Relaxed structures from a DFT study of F on O's site in amorphous In-Ga-Zn oxide (In:Ga:Zn = 1:3:2)

They can include metastable forms and reference structures, such as a clean host or a free molecule. Learned potentials proposed many of the starting structures, and made any amorphous part.

A periodic cell (FGa36In12O95Zn24, charge +1), relaxed in r2SCAN:
168
Lattice="12.9295 0 0 0 12.9295 0 0 0 12.9295" pbc="T T T"
Ga 4 6.652 0.112
O 1.747 11.433 0.099
Ga 1.02 7.65 0.254
O 6.792 1.89 0.408
O 2.101 2.034 0.527
Ga 3.901 1.962 0.626
O 5.504 7.611 0.607
O 4.656 10.46 0.751
O 4.263 0.164 0.924
In 8.269 3.429 0.929
Ga 7.163 6.693 1.042
O 6.32 4.978 1.066
O 0.398 6.141 1.061
Ga 11.014 9.704 1.34
In 11.246 6.041 1.393
O 3.319 5.628 1.47
O 10.32 12.601 1.629
O 0.281 0.599 1.695
O 1.492 8.729 1.701
Ga 1.312 10.59 1.697
O 7.274 12.148 1.662
O 9.102 5.107 1.827
Ga 6.845 1.007 2.031
O 10.769 7.963 2.035
O 12.395 10.786 1.991
O 4.437 2.952 2.1
Ga 4.802 4.747 2.141
O 9.326 9.984 2.112
Ga 1.343 1.986 2.215
Zn 1.505 5.186 2.312
Ga 8.919 11.704 2.435
In 4.967 11.642 2.502
O 8.3 2.018 2.558
O 7.443 7.627 2.591
Ga 11.913 12.668 2.62
O 0.693 3.539 2.813
O 2.656 11.348 2.782
Ga 9.124 8.315 3.076
O 11.376 5.169 3.271
Ga 2.187 8.034 3.321
O 5.647 0.628 3.407
O 3.957 8.399 3.486
Zn 5.65 7.548 3.558
O 2.338 1.298 3.671
O 11.233 1.29 3.71
Ga 9.4 4.991 3.661
O 5.236 5.592 3.664
Zn 4.119 1.971 3.78
Zn 11.964 3.337 3.829
O 1.591 6.394 3.925
Ga 9.383 1.505 4.01
Ga 1.87 12.47 4.016
O 9.123 12.429 4.102
O 9.542 6.785 4.279
O 5.466 10.697 4.253
O 0.022 12.389 4.26
O 9.864 3.406 4.53
O 1.614 9.346 4.481
Zn 11.543 6.493 4.683
O 8.956 9.373 4.66
In 3.636 9.931 4.991
O 7.881 4.893 5.11
Zn 7.012 9.847 5.094
Zn 6.291 1.099 5.294
O 5.006 2.646 5.326
In 5.828 4.506 5.271
O 6.452 7.963 5.324
Ga 12.13 0.742 5.425
O 8.135 1.635 5.433
O 2.789 11.896 5.52
Zn 8.009 6.852 5.555
O 12.428 2.651 5.662
Ga 1.474 5.828 5.683
Ga 9.43 11.748 5.811
O 12.62 5.328 5.885
O 11.655 8.036 5.877
Zn 0.415 9.023 5.855
Ga 8.524 3.333 6.066
Ga 9.986 8.833 6.104
O 2.377 4.34 6.213
O 10.616 0.177 6.335
O 7.705 11.239 6.309
O 0.617 0.567 6.742
In 1.352 2.566 6.765
O 5.087 5.575 6.848
Zn 5.18 7.584 6.798
O 3.834 8.926 6.778
O 10.416 10.476 6.768
Ga 11.636 3.935 6.878
O 1.234 7.284 6.915
Ga 1.575 11.926 6.913
O 5.903 0.528 7.145
O 8.957 7.67 7.071
O 0.484 10.484 7.119
O 9.937 3.059 7.297
O 7.182 3.554 7.441
Zn 3.891 4.029 7.394
O 10.728 5.446 7.542
Zn 4.036 0.52 7.726
In 12.251 6.781 7.725
Zn 9.893 1.204 7.788
Ga 6.991 12.046 7.76
O 3.08 2.228 7.885
Zn 2.494 8.345 8.001
O 0.01 3.423 8.194
O 2.742 12.113 8.313
Zn 6.318 5.225 8.414
O 6.221 7.612 8.422
In 11.772 10.672 8.379
Zn 6.51 2.025 8.456
Zn 9.376 4.559 8.536
O 8.427 12.925 8.525
Ga 8.079 7.615 8.66
F 11.936 8.587 8.748
O 5.911 11.113 8.925
O 4.787 4.212 9.192
O 8.026 5.804 9.235
O 3.224 7.051 9.427
Zn 6.091 9.225 9.531
O 4.8 0.961 9.594
O 10.687 0.996 9.56
O 2.178 9.5 9.621
O 12.731 5.989 9.733
Ga 0.444 4.261 9.784
O 8.036 9.034 9.793
Ga 2.007 11.35 9.841
O 0.163 11.633 9.848
O 10.42 10.977 9.922
Ga 3.642 5.402 10.039
Ga 9.469 12.538 10.021
In 3.191 2.251 10.125
O 2.244 4.164 10.125
In 12.64 0.973 10.205
O 7.183 1.982 10.248
Ga 5.038 12.13 10.156
O 9.939 4.007 10.319
O 10.127 7.365 10.549
O 1.704 0.903 10.718
Ga 3.209 8.432 10.674
Zn 8.774 2.575 10.966
O 12.655 3.065 11.016
O 3.483 11.603 10.976
Ga 11.814 6.914 11.064
O 4.9 9.065 11.058
In 8.912 5.75 11.219
Zn 11.761 11.136 11.438
Ga 6.137 1.412 11.618
O 4.52 5.578 11.648
In 9.068 8.969 11.583
Ga 11.133 3.69 11.728
O 5.972 12.52 11.688
O 8.923 12.876 11.731
O 4.608 2.543 11.901
O 7.739 4.15 11.926
O 12.085 0.062 12.037
O 12.704 8.153 12.001
Zn 5.835 4.284 12.064
O 11.083 5.47 12.298
O 2.671 7.685 12.297
O 7.395 9.909 12.502
O 10.656 9.983 12.508
O 8.282 7.144 12.61
Zn 7.554 11.8 12.588
O 10.002 2.568 12.696
Ga 5.709 9.274 12.723
Zn 1.015 0.404 12.76
Ga 3.569 11.692 12.819
Zn 10.411 0.601 12.879

A periodic cell (FGa36In12O95Zn24, charge +1), relaxed in HSE06:
168
Lattice="12.9295 0 0 0 12.9295 0 0 0 12.9295" pbc="T T T"
Ga 3.994 6.652 0.109
O 1.751 11.434 0.112
Ga 1.022 7.651 0.257
O 6.788 1.893 0.413
O 2.098 2.025 0.539
Ga 3.893 1.957 0.63
O 5.491 7.615 0.604
O 4.663 10.472 0.756
O 4.258 0.162 0.924
In 8.277 3.416 0.929
Ga 7.145 6.694 1.033
O 6.302 4.988 1.064
O 0.39 6.154 1.07
Ga 11.008 9.704 1.336
In 11.247 6.044 1.39
O 3.309 5.628 1.458
O 10.326 12.604 1.639
O 0.27 0.611 1.699
O 1.491 8.729 1.704
Ga 1.308 10.586 1.7
O 7.292 12.15 1.66
O 9.097 5.085 1.822
Ga 6.85 0.997 2.027
O 10.746 7.958 2.012
O 12.392 10.78 1.987
O 4.426 2.959 2.094
Ga 4.786 4.751 2.126
O 9.337 9.992 2.127
Ga 1.343 1.983 2.222
Zn 1.492 5.19 2.316
Ga 8.927 11.71 2.441
O 8.303 2.009 2.55
In 4.944 11.644 2.509
O 7.441 7.63 2.572
Ga 11.915 12.67 2.624
O 0.697 3.534 2.817
O 2.647 11.351 2.779
Ga 9.116 8.313 3.067
O 11.37 5.175 3.258
Ga 2.179 8.036 3.326
O 5.651 0.621 3.4
Zn 5.643 7.562 3.548
O 3.944 8.405 3.487
Ga 9.401 4.989 3.646
O 5.224 5.603 3.639
O 2.351 1.289 3.662
O 11.231 1.291 3.719
Zn 4.133 1.971 3.772
Zn 11.967 3.345 3.833
O 1.596 6.396 3.933
Ga 9.385 1.509 4.003
Ga 1.871 12.47 4.018
O 9.124 12.431 4.107
O 5.445 10.693 4.246
O 9.532 6.775 4.263
O 0.025 12.399 4.253
O 9.858 3.411 4.513
O 1.609 9.339 4.488
Zn 11.525 6.494 4.683
O 8.947 9.355 4.658
In 3.627 9.918 4.994
O 7.873 4.885 5.118
Zn 7.008 9.859 5.094
In 5.827 4.531 5.225
Zn 6.301 1.111 5.297
O 5.039 2.669 5.303
O 6.453 7.965 5.309
Ga 12.139 0.752 5.42
O 8.143 1.646 5.426
Zn 8.014 6.86 5.547
O 2.782 11.876 5.513
O 12.443 2.657 5.663
Ga 1.455 5.828 5.685
Ga 9.437 11.757 5.814
O 12.604 5.332 5.879
O 11.644 8.037 5.876
Zn 0.402 9.031 5.86
Ga 8.546 3.336 6.058
Ga 9.981 8.839 6.103
O 2.368 4.351 6.218
O 10.636 0.17 6.333
O 7.711 11.253 6.315
O 0.644 0.581 6.714
In 1.357 2.577 6.772
O 5.131 5.555 6.832
Zn 5.199 7.582 6.794
O 3.818 8.892 6.756
O 10.415 10.478 6.76
Ga 11.65 3.941 6.886
O 1.211 7.273 6.924
Ga 1.579 11.933 6.909
O 8.953 7.679 7.069
O 0.472 10.506 7.111
O 5.916 0.544 7.16
O 9.974 3.054 7.268
Zn 3.892 4.045 7.39
O 7.297 3.556 7.517
O 10.738 5.438 7.571
In 12.239 6.779 7.733
Zn 4.043 0.535 7.75
Zn 9.929 1.208 7.783
Ga 7.001 12.056 7.766
O 3.08 2.239 7.887
Zn 2.5 8.312 8.002
O 0.033 3.445 8.186
O 2.742 12.112 8.308
Zn 6.335 5.199 8.412
O 6.229 7.652 8.413
In 11.775 10.676 8.368
O 8.429 0.021 8.527
Zn 6.585 2.003 8.46
Zn 9.348 4.538 8.523
Ga 8.076 7.626 8.657
F 11.923 8.59 8.732
O 5.923 11.133 8.937
O 4.78 4.234 9.182
O 8.023 5.826 9.241
O 3.224 7.041 9.442
O 10.714 0.983 9.549
Zn 6.111 9.242 9.548
O 4.777 0.955 9.617
O 2.192 9.488 9.615
O 12.73 5.986 9.74
Ga 0.447 4.261 9.788
O 8.055 9.027 9.807
Ga 2.011 11.328 9.825
O 0.175 11.626 9.84
O 10.435 10.996 9.895
Ga 9.48 12.548 10.012
In 3.179 2.248 10.125
O 2.245 4.157 10.137
Ga 3.639 5.395 10.053
In 12.641 0.959 10.225
Ga 5.028 12.13 10.166
O 7.17 1.975 10.276
O 9.914 4.011 10.323
O 10.129 7.353 10.583
O 1.692 0.929 10.722
Ga 3.214 8.426 10.675
Zn 8.749 2.592 10.993
O 12.632 3.066 10.997
O 3.472 11.598 10.979
Ga 11.815 6.897 11.078
O 4.898 9.069 11.063
In 8.899 5.749 11.209
Zn 11.751 11.12 11.424
Ga 6.117 1.404 11.63
In 9.055 8.941 11.605
Ga 11.118 3.69 11.718
O 4.517 5.575 11.655
O 5.964 12.517 11.694
O 8.934 12.854 11.722
O 4.599 2.538 11.909
O 7.737 4.159 11.946
O 12.083 0.044 12.037
O 12.71 8.137 12.001
Zn 5.827 4.274 12.084
O 11.09 5.456 12.309
O 2.671 7.687 12.297
O 7.389 9.899 12.501
O 10.643 9.966 12.504
O 8.26 7.128 12.598
Zn 7.552 11.792 12.583
O 9.998 2.564 12.691
Ga 5.701 9.277 12.728
Zn 1.009 0.398 12.773
Ga 3.566 11.689 12.821
Zn 10.408 0.59 12.877

A periodic cell (FGa36In12O95Zn24, charge -1), relaxed in r2SCAN:
168
Lattice="12.9295 0 0 0 12.9295 0 0 0 12.9295" pbc="T T T"
Ga 4.052 6.621 0.085
O 1.75 11.4 0.098
O 6.785 1.872 0.396
Ga 1.15 7.51 0.355
O 2.063 2.027 0.543
Ga 3.866 1.96 0.613
O 5.513 7.587 0.619
O 4.654 10.457 0.743
In 8.334 3.351 0.834
O 4.237 0.162 0.909
O 6.151 4.982 0.914
O 0.633 5.921 1.059
Ga 7.253 6.528 1.101
In 11.504 6.231 1.22
Ga 11.028 9.676 1.313
O 3.351 5.675 1.494
O 7.27 12.132 1.644
O 10.32 12.562 1.612
O 0.25 0.583 1.675
O 1.58 8.685 1.718
Ga 1.326 10.547 1.699
O 8.595 5.112 1.877
Ga 6.871 0.993 2.021
O 12.414 10.753 1.981
O 4.374 2.95 2.096
Ga 4.805 4.733 2.131
O 10.785 7.985 2.113
O 9.316 9.978 2.063
Ga 1.303 1.958 2.235
Zn 1.643 5.09 2.424
Ga 8.915 11.687 2.441
O 8.351 1.977 2.507
O 7.413 7.675 2.539
In 4.952 11.648 2.492
Ga 11.899 12.651 2.624
O 2.66 11.336 2.774
O 0.738 3.504 2.929
O 11.221 5.202 3.009
Ga 9.095 8.322 3.044
O 5.657 0.64 3.386
Ga 2.259 8.004 3.35
Zn 5.687 7.526 3.538
O 4.014 8.405 3.515
O 2.337 1.245 3.65
Ga 9.326 5.008 3.556
O 5.315 5.55 3.647
O 11.235 1.242 3.71
Zn 4.099 1.952 3.762
Zn 12.003 3.572 3.94
O 1.662 6.375 3.947
Ga 9.411 1.528 3.997
Ga 1.86 12.432 4.027
O 9.084 12.432 4.104
O 9.457 6.772 4.228
O 5.45 10.746 4.269
O 0.016 12.359 4.266
O 1.65 9.347 4.449
O 9.871 3.454 4.464
Zn 11.465 6.545 4.481
O 8.876 9.38 4.606
In 3.644 9.936 5.015
Zn 6.991 9.864 5.082
O 7.87 4.917 5.158
Zn 6.298 1.128 5.279
O 4.968 2.636 5.306
In 5.835 4.481 5.301
O 6.427 7.973 5.336
Ga 12.113 0.746 5.414
O 8.133 1.7 5.393
O 12.504 5.169 5.456
O 11.605 8.14 5.515
O 2.777 11.889 5.537
Zn 8 6.882 5.551
O 12.402 2.62 5.707
Ga 1.31 5.817 5.689
Zn 0.36 9.03 5.745
Ga 9.431 11.803 5.839
Ga 9.99 8.899 6.001
Ga 8.537 3.382 6.061
O 2.277 4.366 6.248
O 10.546 0.297 6.307
O 7.71 11.237 6.32
O 0.597 0.541 6.75
O 10.471 10.518 6.688
In 1.305 2.558 6.803
Ga 11.703 4.081 6.833
Zn 5.154 7.575 6.809
O 3.785 8.89 6.777
O 5.074 5.574 6.856
O 1.065 7.25 6.878
Ga 1.541 11.895 6.933
O 8.99 7.725 7.037
O 5.885 0.524 7.112
O 0.573 10.373 7.122
O 9.961 3.228 7.281
O 7.102 3.525 7.381
Zn 3.829 4.076 7.379
O 10.959 5.617 7.573
Zn 4.014 0.534 7.681
Zn 9.936 1.333 7.793
Ga 6.995 12.072 7.75
O 3.061 2.242 7.872
In 12.028 7.328 7.933
Zn 2.369 8.318 7.927
O 0.019 3.57 8.185
O 2.761 12.117 8.292
Zn 6.449 2.034 8.443
Zn 6.362 5.185 8.4
O 6.234 7.635 8.411
In 11.828 10.194 8.437
O 8.441 0.042 8.47
Zn 9.579 4.76 8.543
Ga 8.088 7.643 8.625
O 5.928 11.132 8.93
O 4.781 4.204 9.168
O 8.091 5.832 9.205
O 3.223 7.049 9.346
Zn 6.114 9.241 9.546
O 4.777 0.978 9.558
O 10.657 1.053 9.575
O 2.226 9.499 9.571
O 0.184 11.681 9.709
Ga 0.392 4.398 9.809
O 8.055 9.04 9.788
O 10.45 10.955 9.829
Ga 2 11.34 9.801
O 12.812 6.174 9.91
Ga 9.5 12.498 9.93
Ga 3.618 5.406 9.986
In 3.161 2.273 10.109
O 2.214 4.19 10.091
Ga 5.015 12.153 10.131
In 12.642 0.924 10.164
O 7.16 1.97 10.223
O 9.991 4.005 10.278
F 12.531 9.124 10.461
O 10.174 7.409 10.6
Ga 3.241 8.409 10.608
O 1.701 0.923 10.735
Zn 8.793 2.579 10.829
O 12.656 3.083 10.975
Ga 11.946 7.397 10.987
O 3.471 11.599 10.955
O 4.907 9.042 11.058
In 9.016 5.737 11.271
Zn 11.78 11.056 11.333
Ga 6.127 1.424 11.613
O 4.505 5.586 11.576
In 9.017 8.954 11.626
Ga 11.127 3.617 11.747
O 5.939 12.534 11.675
O 8.923 12.764 11.651
O 4.582 2.535 11.887
O 7.75 4.131 11.867
Zn 5.843 4.298 11.981
O 12.097 12.914 11.988
O 2.662 7.634 12.228
O 10.776 5.222 12.527
O 7.355 9.912 12.485
O 10.633 9.982 12.489
O 9.96 2.42 12.597
O 8.24 7.128 12.595
Zn 7.527 11.796 12.557
O 12.375 7.805 12.702
Zn 0.997 0.379 12.751
Zn 10.394 0.469 12.811
Ga 5.701 9.226 12.75
Ga 3.567 11.68 12.799

A periodic cell (FGa36In12O95Zn24, charge -1), relaxed in HSE06:
168
Lattice="12.9295 0 0 0 12.9295 0 0 0 12.9295" pbc="T T T"
Ga 4.059 6.618 0.091
O 1.756 11.403 0.106
O 6.784 1.876 0.404
Ga 1.157 7.507 0.356
O 2.062 2.021 0.553
Ga 3.858 1.957 0.615
O 5.505 7.599 0.62
O 4.662 10.473 0.743
In 8.351 3.332 0.84
O 4.234 0.161 0.905
O 6.115 5.012 0.911
O 0.627 5.93 1.067
Ga 7.243 6.523 1.103
In 11.51 6.234 1.212
Ga 11.024 9.678 1.312
O 3.341 5.678 1.494
O 7.293 12.134 1.635
O 10.331 12.56 1.617
O 0.239 0.597 1.676
O 1.579 8.684 1.718
Ga 1.324 10.543 1.696
O 8.552 5.079 1.892
Ga 6.877 0.98 2.016
O 12.415 10.748 1.976
O 4.366 2.956 2.087
Ga 4.788 4.736 2.131
O 10.768 7.979 2.087
O 9.329 9.986 2.08
Ga 1.303 1.956 2.239
Zn 1.631 5.094 2.43
Ga 8.925 11.694 2.442
O 8.358 1.96 2.5
O 7.414 7.671 2.531
In 4.927 11.649 2.495
Ga 11.902 12.657 2.626
O 2.651 11.34 2.768
O 0.739 3.498 2.932
O 11.211 5.208 2.993
Ga 9.091 8.321 3.037
O 5.662 0.628 3.375
Ga 2.253 8.005 3.352
Ga 9.325 5.006 3.546
Zn 5.68 7.528 3.536
O 4.003 8.404 3.518
O 2.348 1.236 3.637
O 5.307 5.549 3.642
O 11.233 1.243 3.716
Zn 4.112 1.948 3.747
Zn 12.003 3.583 3.94
Ga 9.413 1.532 3.994
O 1.663 6.379 3.954
Ga 1.86 12.432 4.026
O 9.091 12.432 4.105
O 9.452 6.764 4.215
O 5.429 10.739 4.257
O 0.018 12.371 4.257
O 9.864 3.46 4.453
Zn 11.453 6.547 4.476
O 1.649 9.342 4.452
O 8.866 9.362 4.606
In 3.637 9.923 5.015
Zn 6.986 9.875 5.081
O 7.863 4.915 5.171
Zn 6.307 1.139 5.283
O 4.994 2.65 5.278
In 5.838 4.492 5.283
O 6.428 7.977 5.325
Ga 12.118 0.757 5.409
O 8.143 1.706 5.388
O 12.494 5.175 5.451
Zn 8.005 6.892 5.545
O 11.598 8.15 5.498
O 2.767 11.87 5.528
O 12.406 2.629 5.713
Ga 1.3 5.82 5.689
Zn 0.349 9.047 5.744
Ga 9.436 11.81 5.838
Ga 9.987 8.899 5.998
Ga 8.54 3.385 6.061
O 10.561 0.292 6.306
O 2.266 4.374 6.254
O 7.712 11.254 6.318
O 0.621 0.56 6.72
O 10.459 10.516 6.682
In 1.301 2.572 6.813
Ga 11.707 4.091 6.835
O 5.097 5.563 6.848
Zn 5.175 7.576 6.808
O 3.779 8.866 6.758
O 1.056 7.247 6.88
Ga 1.539 11.905 6.926
O 8.99 7.729 7.039
O 5.887 0.525 7.119
O 0.543 10.406 7.108
O 9.97 3.242 7.272
O 7.13 3.509 7.4
Zn 3.823 4.092 7.381
O 10.978 5.625 7.588
Zn 4.011 0.543 7.694
Zn 9.961 1.342 7.785
Ga 7.003 12.079 7.754
O 3.054 2.25 7.872
In 12.036 7.333 7.935
Zn 2.389 8.285 7.931
O 0.028 3.588 8.181
O 2.76 12.111 8.282
Zn 6.475 2.015 8.45
Zn 6.375 5.152 8.394
O 6.245 7.671 8.405
In 11.82 10.193 8.419
O 8.443 0.057 8.474
Zn 9.592 4.769 8.552
Ga 8.088 7.643 8.627
O 5.943 11.15 8.942
O 4.771 4.218 9.164
O 8.091 5.837 9.208
O 3.223 7.038 9.362
O 4.759 0.977 9.565
O 10.692 1.038 9.555
Zn 6.137 9.256 9.562
O 2.243 9.484 9.569
O 0.206 11.678 9.71
Ga 0.393 4.396 9.814
O 8.076 9.025 9.805
O 10.472 10.972 9.8
Ga 2.01 11.314 9.785
O 12.81 6.168 9.915
Ga 9.518 12.507 9.917
Ga 3.615 5.399 10.003
In 3.153 2.273 10.105
O 2.214 4.184 10.098
Ga 5.012 12.16 10.136
In 12.649 0.9 10.175
O 7.144 1.975 10.245
O 9.972 4.008 10.291
F 12.539 9.118 10.461
O 10.175 7.39 10.634
Ga 3.25 8.401 10.615
O 1.691 0.956 10.739
Zn 8.766 2.6 10.858
O 12.637 3.09 10.968
Ga 11.95 7.399 10.982
O 3.467 11.603 10.953
O 4.909 9.047 11.062
In 9.012 5.73 11.283
Zn 11.773 11.039 11.321
Ga 6.116 1.422 11.628
O 4.501 5.583 11.585
In 9.009 8.927 11.647
O 8.938 12.747 11.636
Ga 11.117 3.618 11.748
O 5.938 12.537 11.674
O 4.576 2.528 11.892
O 7.748 4.136 11.897
Zn 5.833 4.289 12.003
O 12.097 12.898 11.984
O 2.668 7.631 12.234
O 7.353 9.904 12.48
O 10.624 9.96 12.487
Zn 7.531 11.789 12.545
O 9.956 2.415 12.598
O 10.751 5.199 12.559
O 8.228 7.112 12.597
O 12.389 7.787 12.693
Zn 0.991 0.376 12.759
Zn 10.395 0.459 12.807
Ga 5.698 9.231 12.753
Ga 3.567 11.68 12.796
